Relaxed structures from a DFT study of interstitial H in amorphous In-Ga-Zn oxide (In:Ga:Zn = 1:2:1)

They can include metastable forms and reference structures, such as a clean host or a free molecule. Learned potentials proposed many of the starting structures, and made any amorphous part.

A periodic cell (Ga36HIn18O99Zn18, charge +1), relaxed in r2SCAN:
172
Lattice="12.9293 0 0 0 12.9293 0 0 0 12.9293" pbc="T T T"
Zn 4.998 2.254 0.026
O 11.395 5.958 0.045
O 6.065 11.185 0.035
O 7.385 6.36 0.204
Ga 4.694 12.441 0.426
In 5.643 5.353 0.512
Zn 12.501 7.512 0.492
In 9.367 5.897 0.62
Ga 2.399 10.786 0.616
Ga 7.751 11.904 0.62
O 4.455 7.354 0.694
O 0.951 4.088 0.801
In 5.196 9.337 0.791
O 0.667 0.688 1.095
O 3.757 4.583 1.073
O 11.457 9.102 1.051
Ga 11.968 1.527 1.359
O 9.258 7.907 1.423
O 10.262 0.917 1.482
O 5.035 0.954 1.492
In 2.639 6.623 1.515
O 1.1 7.917 1.477
O 3.99 10.971 1.634
O 1.123 10.85 1.899
O 7.384 12.261 2.415
O 7.624 2.164 2.515
O 9.215 4.897 2.481
O 6.146 4.946 2.615
Zn 7.795 8.168 2.599
O 6.035 8.802 2.606
Ga 10.492 8.833 2.649
Ga 0.802 12.541 2.562
Ga 0.837 3.669 2.666
O 12.296 2.564 2.847
Zn 0.53 9.207 2.767
Ga 7.713 3.909 2.947
Ga 6.179 0.965 3.006
Zn 9.237 1.087 3.07
In 4.055 4.241 3.241
O 2.392 2.833 3.269
O 8.956 9.656 3.312
O 3.164 6.108 3.427
Zn 3.663 11.426 3.507
O 12.187 12.889 3.463
O 0.351 5.14 3.611
O 10.992 7.226 3.583
O 4.912 2.412 3.778
O 11.77 9.678 3.84
Ga 8.088 11.166 3.77
O 2.131 12.749 3.829
Ga 9.726 5.927 3.921
Ga 3.296 1.371 4.12
O 4.721 12.905 4.102
O 8.199 6.959 4.201
Ga 5.554 9.194 4.344
Zn 6.258 5.938 4.415
O 9.394 12.297 4.395
Ga 11.879 1.686 4.55
O 0.939 8.209 4.453
O 3.823 9.781 4.483
O 10.049 1.932 4.686
O 7.007 1.018 4.846
O 7.619 4.213 4.811
O 6.599 10.669 4.759
In 11.364 11.495 4.783
In 1.661 6.15 4.934
Ga 12.031 7.973 4.972
Zn 12.055 4.71 5.146
O 4.975 4.739 5.288
O 10.171 4.962 5.391
O 6.038 7.714 5.36
In 6.042 2.896 5.49
O 12.772 2.992 5.531
In 2.297 9.222 5.749
In 5.932 12.373 5.842
Zn 1.256 12.646 5.769
O 2.517 1.422 5.944
Ga 7.876 7.586 5.907
O 12.343 0.437 5.982
In 8.801 0.851 5.995
O 12.671 6.409 6.005
O 0.815 10.721 6.002
O 2.24 4.474 6.139
O 2.901 7.269 6.338
Ga 8.696 4.374 6.427
O 10.951 8.323 6.449
Ga 1.399 2.925 6.476
Zn 3.878 5.333 6.715
O 10.84 11.451 6.774
H 5.2 8.093 6.863
O 8.206 9.057 6.926
O 7.727 12.254 6.942
O 5.009 1.69 6.967
O 8.073 6.109 7.034
O 4.317 11.915 7.019
O 7.493 2.862 7.098
Ga 3.522 0.603 7.444
Ga 11.361 0.134 7.545
O 5.187 8.524 7.749
In 10.114 9.777 7.694
O 9.902 1.243 7.783
O 1.79 12.552 7.812
In 12.111 7.193 7.871
O 2.561 9.428 7.94
In 0.792 10.696 8.148
O 9.516 4.282 8.163
Zn 4.382 10.406 8.206
Ga 6.194 2.211 8.314
O 0.99 2.55 8.256
Ga 2.887 7.495 8.257
Ga 6.942 8.888 8.281
O 3.995 5.975 8.48
O 1.094 6.894 8.66
O 12.09 9.34 8.68
Ga 7.675 11.907 8.749
Ga 8.804 6.045 8.798
O 6.4 10.51 8.905
Ga 9.75 2.668 9.005
O 6.619 0.605 9.053
Ga 1.182 0.874 9.056
O 9.363 11.062 9.124
O 12.366 12.815 9.05
O 10.553 6.699 9.215
O 3.186 1.121 9.294
O 7.839 7.746 9.35
O 5.279 3.282 9.497
Zn 5.282 5.193 9.636
Zn 0.16 3.549 9.74
O 11.378 2.519 9.834
O 4.04 10.883 10.146
Zn 3.444 2.897 10.169
O 7.678 5.327 10.169
O 3.05 7.956 10.252
O 1.02 10.4 10.332
O 8.442 2.423 10.424
Ga 12.354 9.449 10.536
O 1.98 4.156 10.637
In 1.279 6.257 10.595
Zn 3.756 12.732 10.599
Ga 11.838 0.943 10.698
O 12.379 5.105 10.731
Ga 2.7 9.741 10.694
O 7.68 11.821 10.752
O 0.755 1.137 10.869
Zn 6.068 10.55 10.924
In 7.025 0.872 11.04
Ga 11.118 6.568 11.04
Ga 9.554 11.39 11.027
O 5.268 6.074 11.322
In 7.273 7.247 11.277
O 12.623 7.767 11.28
O 10.856 10.046 11.346
O 10.343 0.147 11.353
Ga 7.785 3.941 11.371
O 5.106 0.56 11.741
Ga 4.047 7.383 11.749
O 9.568 7.489 11.749
O 5.759 8.746 11.68
O 3.18 2.487 12.225
O 2.454 6.177 12.307
O 6.298 3.551 12.407
Zn 1.805 1.097 12.522
O 9.203 3.976 12.548
O 2.995 9.425 12.498
O 11.706 2.341 12.608
Ga 2.448 4.184 12.6
Zn 12.215 4.208 12.593
O 2.895 12.324 12.565
In 9.596 1.858 12.656
Ga 9.974 9.075 12.813
O 8.918 10.658 12.83
O 7.867 0.704 12.9

A periodic cell (Ga36HIn18O99Zn18, charge +1), relaxed in HSE06:
172
Lattice="12.9293 0 0 0 12.9293 0 0 0 12.9293" pbc="T T T"
Zn 4.992 2.256 0.016
O 11.378 5.971 0.044
O 6.072 11.187 0.033
O 7.39 6.344 0.193
Ga 4.711 12.447 0.424
In 5.65 5.349 0.504
Zn 12.495 7.528 0.482
In 9.363 5.894 0.625
Ga 2.417 10.799 0.62
Ga 7.758 11.912 0.606
O 4.451 7.358 0.689
O 0.964 4.112 0.825
In 5.199 9.338 0.787
O 0.66 0.669 1.095
O 3.774 4.582 1.059
O 11.445 9.104 1.056
Ga 11.976 1.53 1.364
O 9.255 7.901 1.421
O 10.271 0.928 1.481
O 5.046 0.956 1.487
In 2.643 6.623 1.5
O 1.093 7.889 1.486
O 4.008 10.974 1.629
O 1.149 10.846 1.908
O 7.38 12.264 2.397
O 7.612 2.172 2.538
O 9.195 4.911 2.487
O 6.137 4.949 2.609
Zn 7.799 8.163 2.61
O 6.039 8.811 2.595
Ga 10.483 8.825 2.649
Ga 0.798 12.531 2.564
Ga 0.839 3.676 2.684
Zn 0.526 9.198 2.76
O 12.327 2.537 2.863
Ga 6.167 0.977 3.011
Ga 7.699 3.919 2.953
Zn 9.23 1.094 3.057
In 4.057 4.238 3.229
O 2.398 2.843 3.278
O 8.954 9.664 3.297
O 3.114 6.072 3.404
Zn 3.665 11.431 3.502
O 12.186 12.867 3.462
O 0.317 5.121 3.641
O 10.975 7.233 3.602
Ga 8.066 11.163 3.742
O 4.904 2.414 3.784
O 11.76 9.678 3.84
O 2.13 12.755 3.825
Ga 9.716 5.928 3.928
Ga 3.287 1.376 4.131
O 4.717 12.912 4.107
O 8.197 6.965 4.214
Ga 5.552 9.196 4.332
Zn 6.252 5.929 4.429
O 9.365 12.29 4.377
O 0.925 8.204 4.455
O 3.824 9.781 4.48
Ga 11.882 1.677 4.555
O 10.053 1.897 4.686
O 6.589 10.675 4.746
In 11.314 11.493 4.742
O 7.595 4.222 4.813
O 6.995 1.022 4.86
In 1.632 6.14 4.925
Ga 12.026 7.975 4.978
Zn 12.036 4.7 5.191
O 4.957 4.73 5.278
O 10.144 4.947 5.387
O 6.04 7.722 5.352
In 6.028 2.898 5.495
O 12.75 2.979 5.563
In 2.307 9.197 5.733
In 5.931 12.371 5.834
Zn 1.256 12.621 5.769
Ga 7.87 7.589 5.916
O 12.356 0.426 5.968
In 8.797 0.83 5.981
O 2.512 1.419 5.951
O 12.655 6.414 6.022
O 0.859 10.692 6.024
O 2.206 4.475 6.142
O 2.864 7.257 6.33
Ga 8.67 4.384 6.437
Ga 1.387 2.918 6.483
O 10.979 8.347 6.467
Zn 3.845 5.336 6.694
O 10.809 11.474 6.73
H 5.241 8.108 6.855
O 8.23 9.049 6.935
O 7.713 12.264 6.942
O 4.997 1.704 6.975
O 8.074 6.119 7.045
O 4.339 11.924 7.032
O 7.456 2.902 7.103
Ga 3.525 0.602 7.443
Ga 11.36 0.141 7.512
O 5.23 8.537 7.736
In 10.134 9.805 7.679
O 9.903 1.253 7.758
O 1.793 12.538 7.817
In 12.112 7.206 7.88
O 2.591 9.405 7.93
In 0.843 10.665 8.146
O 9.504 4.28 8.161
Zn 4.405 10.398 8.206
Ga 6.18 2.223 8.318
O 0.999 2.547 8.267
Ga 2.866 7.487 8.254
Ga 6.972 8.895 8.29
O 3.985 5.992 8.457
O 1.082 6.908 8.685
O 12.104 9.361 8.677
Ga 7.678 11.915 8.748
Ga 8.813 6.043 8.808
O 6.421 10.508 8.917
Ga 1.185 0.866 9.047
Ga 9.744 2.668 8.996
O 12.355 12.829 9.018
O 6.647 0.629 9.057
O 9.366 11.062 9.115
O 10.567 6.688 9.216
O 3.183 1.104 9.294
O 7.837 7.736 9.36
O 5.252 3.291 9.49
Zn 5.233 5.195 9.635
O 11.369 2.515 9.833
Zn 0.15 3.545 9.753
O 4.049 10.876 10.147
Zn 3.425 2.879 10.172
O 7.728 5.332 10.2
O 3.057 7.954 10.264
O 1.038 10.385 10.32
O 8.45 2.43 10.427
Ga 12.361 9.457 10.531
Ga 11.833 0.914 10.639
O 1.975 4.159 10.65
In 1.274 6.25 10.607
Zn 3.779 12.726 10.601
O 12.385 5.115 10.746
Ga 2.715 9.735 10.702
O 7.696 11.83 10.746
O 0.741 1.109 10.855
Zn 6.085 10.542 10.929
In 7.047 0.873 11.039
Ga 11.119 6.578 11.044
Ga 9.565 11.394 11.021
O 10.359 0.145 11.349
O 5.279 6.079 11.315
In 7.281 7.237 11.279
O 12.621 7.776 11.278
O 10.87 10.057 11.346
Ga 7.798 3.94 11.387
O 5.13 0.563 11.738
Ga 4.057 7.378 11.749
O 9.574 7.506 11.748
O 5.779 8.741 11.698
O 3.165 2.481 12.229
O 2.461 6.173 12.302
O 6.295 3.558 12.4
Zn 1.788 1.081 12.514
O 2.997 9.436 12.505
O 11.711 2.373 12.641
O 9.196 3.961 12.578
Ga 2.448 4.181 12.608
Zn 12.22 4.231 12.621
O 2.913 12.329 12.57
In 9.626 1.859 12.652
Ga 9.974 9.081 12.808
O 8.923 10.663 12.819
O 7.899 0.705 12.883

A periodic cell (Ga36HIn18O99Zn18, net moment 1 μB), relaxed in r2SCAN:
172
Lattice="12.9293 0 0 0 12.9293 0 0 0 12.9293" pbc="T T T"
Zn 5.053 2.25 0.027
O 7.403 6.344 0.132
O 6.171 11.24 0.14
In 5.635 5.363 0.448
Zn 12.56 7.497 0.426
Ga 4.752 12.456 0.448
In 9.38 5.907 0.59
O 4.47 7.405 0.641
Ga 2.417 10.828 0.59
O 0.928 4.024 0.733
Ga 7.872 11.929 0.697
In 5.254 9.375 0.757
O 0.656 0.649 1.035
O 11.51 9.078 0.997
O 3.66 4.719 1.097
Ga 11.994 1.552 1.266
O 10.289 0.96 1.407
O 9.278 7.911 1.37
O 5.074 0.977 1.519
In 2.723 6.66 1.542
O 1.111 7.834 1.527
O 4.013 10.989 1.603
O 1.165 10.84 1.905
O 7.529 2.318 2.458
O 6.05 4.897 2.468
O 9.162 4.96 2.466
O 7.753 12.444 2.504
Ga 0.783 12.535 2.53
Ga 0.876 3.646 2.601
Zn 7.828 8.197 2.596
Ga 10.532 8.826 2.594
O 6.08 8.879 2.566
O 12.341 2.529 2.784
Zn 0.563 9.185 2.758
Zn 9.112 1.258 2.86
Ga 7.611 4.068 2.983
Ga 6.18 1.096 3.054
O 9.012 9.768 3.086
O 2.457 2.896 3.236
In 4.149 4.292 3.229
O 11.067 7.194 3.492
Zn 3.64 11.494 3.461
O 12.192 12.812 3.48
O 0.447 5.124 3.565
O 3.331 6.229 3.562
O 11.815 9.628 3.809
O 2.139 12.83 3.752
O 4.926 2.465 3.855
Ga 9.72 5.984 3.896
Ga 8.299 11.223 3.855
O 4.716 0.023 4.092
Ga 3.303 1.422 4.109
O 8.341 7.144 4.184
Ga 5.631 9.375 4.278
O 3.853 9.839 4.409
Ga 11.832 1.589 4.45
O 10.002 1.811 4.507
O 0.982 8.18 4.471
O 6.68 10.815 4.684
O 7.026 1.062 4.834
O 7.648 4.135 4.837
Ga 12.036 7.941 4.923
O 9.585 11.981 4.901
Zn 12.047 4.686 5.038
In 1.644 6.129 4.973
In 11.617 11.376 4.952
Zn 4.664 6.636 5.143
O 10.179 4.958 5.325
O 12.683 2.938 5.43
O 6.007 7.931 5.356
O 4.787 4.722 5.494
In 6.052 2.988 5.557
In 2.345 9.258 5.686
Zn 1.28 12.704 5.733
Ga 7.781 7.54 5.844
O 0.848 10.789 5.777
In 5.919 12.439 5.833
In 8.83 0.831 5.945
O 2.487 1.434 5.926
O 12.645 6.371 5.95
O 12.311 0.439 5.984
O 2.032 4.436 6.221
O 3.061 7.244 6.225
Ga 8.703 4.387 6.383
O 10.993 8.343 6.409
Ga 1.245 2.835 6.452
O 8.118 8.994 6.936
O 4.974 1.694 6.966
O 8.07 6.099 6.994
O 4.291 11.913 6.987
O 7.679 12.337 6.957
Zn 3.642 4.893 7.057
O 11.38 11.252 7.072
O 7.477 2.845 7.161
Ga 3.493 0.587 7.443
Ga 11.393 0.128 7.596
O 9.927 1.234 7.731
In 10.058 9.723 7.679
In 12.162 7.178 7.843
O 2.426 9.463 7.801
O 1.732 12.533 7.788
H 6.004 5.62 7.986
O 4.915 8.496 8.04
In 0.604 10.683 7.991
O 9.525 4.283 8.108
O 0.933 2.501 8.238
Ga 3.172 7.614 8.192
Ga 6.725 8.775 8.215
Zn 4.346 10.401 8.188
Ga 6.172 2.177 8.334
O 1.201 6.909 8.511
O 3.811 5.838 8.651
O 12.056 9.214 8.696
Ga 7.653 11.877 8.722
Ga 8.798 6.062 8.754
O 6.412 10.485 8.837
Ga 9.733 2.669 8.955
O 6.535 0.561 9.085
Ga 1.18 0.842 9.084
O 9.389 11.117 9.054
O 12.359 12.903 9.13
O 10.553 6.689 9.165
O 3.169 1.115 9.288
O 7.782 7.73 9.296
O 5.257 3.29 9.483
Zn 5.469 5.241 9.54
Zn 0.155 3.557 9.7
O 11.345 2.571 9.821
O 7.697 5.317 10.143
O 4.035 10.911 10.135
Zn 3.466 2.916 10.18
O 3.04 8.007 10.218
O 0.995 10.438 10.234
O 8.433 2.41 10.393
In 1.371 6.269 10.44
Ga 12.379 9.443 10.513
O 1.973 4.137 10.608
Zn 3.778 12.751 10.607
Ga 11.855 1.028 10.734
O 12.425 5.146 10.653
Ga 2.66 9.787 10.652
O 7.687 11.781 10.723
Zn 6.083 10.532 10.839
O 0.788 1.204 10.889
In 7.047 0.828 11.04
Ga 11.146 6.589 10.985
Ga 9.581 11.404 10.987
In 7.296 7.28 11.244
O 10.341 0.174 11.314
Ga 7.794 3.941 11.348
O 5.269 6.098 11.265
O 12.667 7.766 11.255
O 10.876 10.06 11.303
Ga 4.03 7.394 11.7
O 9.593 7.517 11.693
O 5.791 8.794 11.669
O 5.128 0.564 11.763
O 2.443 6.213 12.243
O 3.233 2.553 12.252
O 6.284 3.568 12.344
Zn 1.855 1.152 12.523
O 11.725 2.345 12.511
O 9.224 3.981 12.506
Zn 12.233 4.228 12.494
O 2.937 9.46 12.458
In 9.602 1.876 12.573
Ga 2.433 4.243 12.562
O 2.93 12.374 12.575
Ga 10.005 9.088 12.781
O 8.985 10.695 12.809
O 7.892 0.713 12.895
O 11.404 5.954 12.912

A periodic cell (Ga36HIn18O99Zn18, net moment 1 μB), relaxed in HSE06:
172
Lattice="12.9293 0 0 0 12.9293 0 0 0 12.9293" pbc="T T T"
Zn 5.052 2.249 0.014
O 7.416 6.311 0.113
O 6.192 11.25 0.157
In 5.639 5.366 0.446
Zn 12.562 7.505 0.415
Ga 4.773 12.458 0.449
In 9.384 5.904 0.599
O 4.455 7.435 0.648
Ga 2.439 10.825 0.585
O 0.933 4.039 0.747
Ga 7.898 11.936 0.688
In 5.292 9.379 0.765
O 0.652 0.63 1.031
O 11.503 9.073 0.999
O 3.663 4.741 1.088
Ga 12.007 1.557 1.256
O 10.304 0.982 1.393
O 9.277 7.903 1.367
O 5.091 0.978 1.515
In 2.733 6.667 1.547
O 1.104 7.801 1.542
O 4.034 10.976 1.59
O 1.197 10.833 1.909
O 7.52 2.32 2.475
O 6.041 4.883 2.456
O 9.146 4.973 2.471
O 7.808 12.43 2.494
Ga 0.784 12.522 2.525
Ga 0.878 3.651 2.613
Zn 7.842 8.184 2.62
Ga 10.535 8.812 2.594
O 6.094 8.878 2.569
Zn 9.103 1.24 2.837
O 12.368 2.504 2.786
Zn 0.565 9.176 2.751
Ga 7.604 4.069 2.989
Ga 6.159 1.128 3.068
O 9.024 9.749 3.098
O 2.466 2.906 3.234
In 4.149 4.297 3.227
Zn 3.646 11.497 3.448
O 11.059 7.19 3.507
O 12.202 12.788 3.486
O 0.439 5.108 3.593
O 3.314 6.216 3.557
O 2.142 12.834 3.742
O 11.819 9.618 3.81
Ga 8.309 11.207 3.845
O 4.917 2.473 3.866
Ga 9.716 5.977 3.908
O 4.713 0.034 4.088
Ga 3.294 1.426 4.112
O 8.346 7.137 4.206
Ga 5.634 9.374 4.277
Ga 11.831 1.574 4.444
O 3.859 9.849 4.42
O 10.002 1.764 4.492
O 0.98 8.174 4.481
O 6.68 10.82 4.667
O 7.02 1.062 4.842
O 7.637 4.132 4.839
Ga 12.036 7.937 4.928
In 11.618 11.363 4.947
O 9.585 11.942 4.916
In 1.633 6.126 4.977
Zn 12.043 4.678 5.074
Zn 4.657 6.635 5.147
O 10.166 4.933 5.32
O 6.01 7.928 5.342
O 12.672 2.92 5.439
O 4.78 4.718 5.475
In 6.047 2.993 5.563
In 2.346 9.249 5.675
Zn 1.276 12.695 5.728
O 0.853 10.776 5.781
In 5.921 12.434 5.816
In 8.835 0.794 5.923
O 2.481 1.434 5.923
Ga 7.774 7.532 5.86
O 12.311 0.429 5.974
O 12.641 6.375 5.966
O 2.012 4.436 6.227
O 3.051 7.242 6.219
Ga 8.685 4.394 6.391
O 11.008 8.35 6.419
Ga 1.237 2.83 6.452
O 4.957 1.714 6.971
Zn 3.636 4.878 7.035
O 8.08 6.1 7.003
O 8.122 8.981 6.953
O 4.312 11.93 6.988
O 7.664 12.344 6.953
O 11.383 11.251 7.06
O 7.437 2.888 7.172
Ga 3.493 0.59 7.437
Ga 11.392 0.126 7.578
O 9.922 1.23 7.708
In 10.064 9.732 7.664
O 2.427 9.457 7.78
O 1.732 12.526 7.778
In 12.161 7.185 7.852
O 4.919 8.517 8.018
In 0.616 10.67 7.975
O 9.513 4.271 8.11
H 5.621 5.955 8.052
O 0.944 2.501 8.241
Ga 3.178 7.628 8.186
Ga 6.729 8.772 8.228
Zn 4.357 10.413 8.188
Ga 6.157 2.18 8.334
O 1.192 6.914 8.531
O 3.838 5.851 8.617
O 12.06 9.22 8.687
Ga 7.658 11.877 8.716
Ga 8.789 6.054 8.76
O 6.426 10.482 8.849
Ga 9.731 2.66 8.946
O 9.387 11.108 9.043
O 6.566 0.579 9.087
Ga 1.181 0.835 9.071
O 12.357 12.915 9.107
O 10.553 6.673 9.165
O 3.165 1.097 9.284
O 7.765 7.714 9.31
O 5.228 3.283 9.475
Zn 5.484 5.199 9.617
Zn 0.145 3.561 9.694
O 11.343 2.561 9.809
O 7.691 5.305 10.148
O 4.036 10.908 10.132
Zn 3.443 2.899 10.184
O 3.056 8.011 10.212
O 0.998 10.429 10.205
O 8.447 2.412 10.405
In 1.356 6.267 10.446
Ga 12.38 9.446 10.5
O 1.971 4.147 10.62
Ga 2.66 9.787 10.638
Zn 3.799 12.747 10.608
Ga 11.863 1.019 10.71
O 12.426 5.152 10.657
O 7.707 11.788 10.714
Zn 6.114 10.527 10.844
O 0.791 1.177 10.879
In 7.07 0.824 11.037
Ga 11.141 6.596 10.985
Ga 9.595 11.405 10.977
O 12.659 7.771 11.248
O 10.359 0.171 11.306
O 5.265 6.127 11.3
In 7.297 7.278 11.253
O 10.889 10.067 11.299
Ga 7.808 3.942 11.366
Ga 4 7.398 11.719
O 9.594 7.531 11.689
O 5.838 8.81 11.702
O 5.153 0.563 11.759
O 2.434 6.222 12.237
O 3.222 2.555 12.259
O 6.278 3.58 12.335
O 2.903 9.458 12.438
Zn 1.852 1.135 12.518
O 11.74 2.353 12.509
O 9.229 3.97 12.523
Zn 12.237 4.24 12.504
In 9.628 1.876 12.558
Ga 2.43 4.248 12.568
O 2.954 12.375 12.584
Ga 10.008 9.09 12.776
O 8.998 10.697 12.796
O 7.924 0.714 12.879
O 11.39 5.961 12.904

A periodic cell (Ga36HIn18O99Zn18, charge -1), relaxed in r2SCAN:
172
Lattice="12.9293 0 0 0 12.9293 0 0 0 12.9293" pbc="T T T"
O 6.083 11.222 0.023
In 5.635 5.152 0.321
Zn 12.526 7.468 0.331
Ga 4.718 12.475 0.417
O 4.425 7.354 0.63
Ga 2.414 10.862 0.611
Ga 7.753 11.944 0.601
O 0.856 4.003 0.735
In 9.378 5.781 0.689
In 5.18 9.337 0.722
O 11.456 9.031 1.048
O 0.685 0.706 1.075
O 3.605 4.707 1.105
Ga 12.014 1.605 1.295
O 9.135 7.73 1.421
O 10.341 0.921 1.488
O 5.035 0.993 1.497
O 1.049 7.83 1.484
In 2.676 6.653 1.632
O 4.013 11.023 1.615
O 1.115 10.867 1.877
O 6.132 4.754 2.321
O 7.412 12.302 2.401
O 7.67 2.165 2.506
Ga 0.794 12.56 2.548
Ga 0.9 3.652 2.616
O 9.214 4.895 2.555
Ga 10.417 8.729 2.585
O 6 8.873 2.573
Zn 7.731 8.146 2.651
Zn 0.476 9.198 2.686
O 12.349 2.557 2.834
Ga 7.682 3.931 2.944
Ga 6.233 0.986 2.99
O 8.929 9.746 3.014
Zn 9.271 1.125 3.056
In 4.2 4.285 3.21
O 2.48 2.888 3.251
O 11.058 7.17 3.499
Zn 3.67 11.49 3.468
O 12.236 12.852 3.547
O 0.526 5.141 3.592
O 3.37 6.195 3.593
Ga 8.144 11.199 3.729
O 4.976 2.44 3.781
O 11.735 9.644 3.752
O 2.153 12.807 3.779
Ga 9.695 5.983 3.956
O 4.744 0.011 4.09
Ga 3.345 1.412 4.104
O 8.362 7.185 4.257
Ga 5.578 9.327 4.315
O 0.99 8.214 4.404
O 3.82 9.847 4.433
O 9.47 12.248 4.427
Ga 11.883 1.641 4.542
O 10.069 1.917 4.681
O 7.073 1.003 4.827
O 7.684 4.13 4.791
O 6.666 10.745 4.756
Ga 12.074 7.974 4.871
In 11.455 11.398 4.867
Zn 12.074 4.726 5.047
In 1.713 6.101 5.052
Zn 4.663 6.548 5.341
O 10.214 4.982 5.371
O 5.996 7.879 5.368
In 6.112 2.934 5.468
O 12.772 3 5.456
O 4.822 4.642 5.511
In 2.287 9.287 5.691
Zn 1.237 12.69 5.719
O 2.508 1.431 5.915
O 12.696 6.414 5.934
Ga 7.748 7.498 5.922
O 0.736 10.78 5.903
In 5.932 12.439 5.859
O 12.336 0.47 6.048
In 8.848 0.796 5.99
O 3.049 7.325 6.206
Ga 8.712 4.356 6.374
O 2.155 4.459 6.363
O 11.112 8.479 6.366
Ga 1.33 2.864 6.47
O 5.037 1.531 6.811
O 10.788 11.445 6.822
O 8.067 6.037 7.015
O 4.313 11.869 7.013
O 7.695 12.313 7.021
O 7.455 2.871 7.133
O 8.139 8.897 7.077
Zn 3.841 4.565 7.271
Ga 3.507 0.559 7.419
Ga 11.348 0.117 7.6
In 10.068 9.705 7.715
O 9.894 1.24 7.799
In 12.262 7.334 7.788
O 2.497 9.469 7.819
O 1.773 12.565 7.764
O 4.95 8.55 8.017
O 9.582 4.276 8.068
In 0.798 10.72 8.107
Ga 6.078 2.212 8.227
Ga 3.238 7.596 8.169
Zn 4.412 10.401 8.23
O 0.994 2.521 8.255
Ga 6.737 8.71 8.339
O 4.065 5.971 8.516
O 1.246 6.984 8.516
Ga 8.951 6.046 8.73
O 12.113 9.443 8.67
Ga 7.668 11.914 8.801
O 4.813 3.429 8.865
Ga 9.762 2.703 8.997
O 10.576 7.04 8.966
O 6.514 10.439 8.982
O 6.468 0.703 9.125
Ga 1.167 0.846 9.065
O 12.377 12.822 9.088
O 9.37 11.016 9.164
O 3.172 1.106 9.267
O 7.522 7.354 9.325
Zn 0.132 3.631 9.631
Zn 5.455 5.24 9.613
O 11.428 2.556 9.764
H 7 4.734 9.909
Zn 3.31 2.97 10.077
O 4.101 10.897 10.173
O 3.064 7.965 10.29
O 1.111 10.416 10.305
O 8.531 2.556 10.429
In 1.204 6.348 10.456
Ga 12.412 9.519 10.515
O 1.88 4.215 10.596
O 12.308 5.195 10.558
O 9.206 5.537 10.552
Zn 3.835 12.756 10.552
Ga 2.768 9.75 10.72
O 7.727 12.035 10.721
Ga 11.877 1.076 10.775
O 0.799 1.147 10.88
Ga 10.88 6.536 10.863
Zn 6.178 10.607 10.947
Ga 9.603 11.537 10.979
In 7.02 1.131 11.062
O 12.563 7.806 11.204
O 10.344 0.278 11.327
Ga 7.979 4.222 11.346
O 4.863 5.73 11.383
In 7.657 7.539 11.358
O 11.111 10.402 11.409
O 9.679 7.973 11.604
O 5.113 0.58 11.746
Ga 3.825 7.154 11.779
O 6.069 8.8 11.764
O 6.349 3.342 12.124
O 3.182 2.599 12.178
O 2.197 6.225 12.33
Zn 12.158 4.254 12.432
Zn 1.856 1.155 12.515
O 11.725 2.349 12.519
O 3.028 9.482 12.536
Ga 2.358 4.266 12.563
O 7.484 5.915 12.612
O 2.908 12.384 12.568
In 9.569 1.841 12.69
Ga 10.176 9.362 12.712
O 9.162 3.848 12.773
O 11.3 5.984 12.818
O 8.97 10.784 12.754
O 7.839 0.733 12.917
Zn 4.977 2.251 12.923
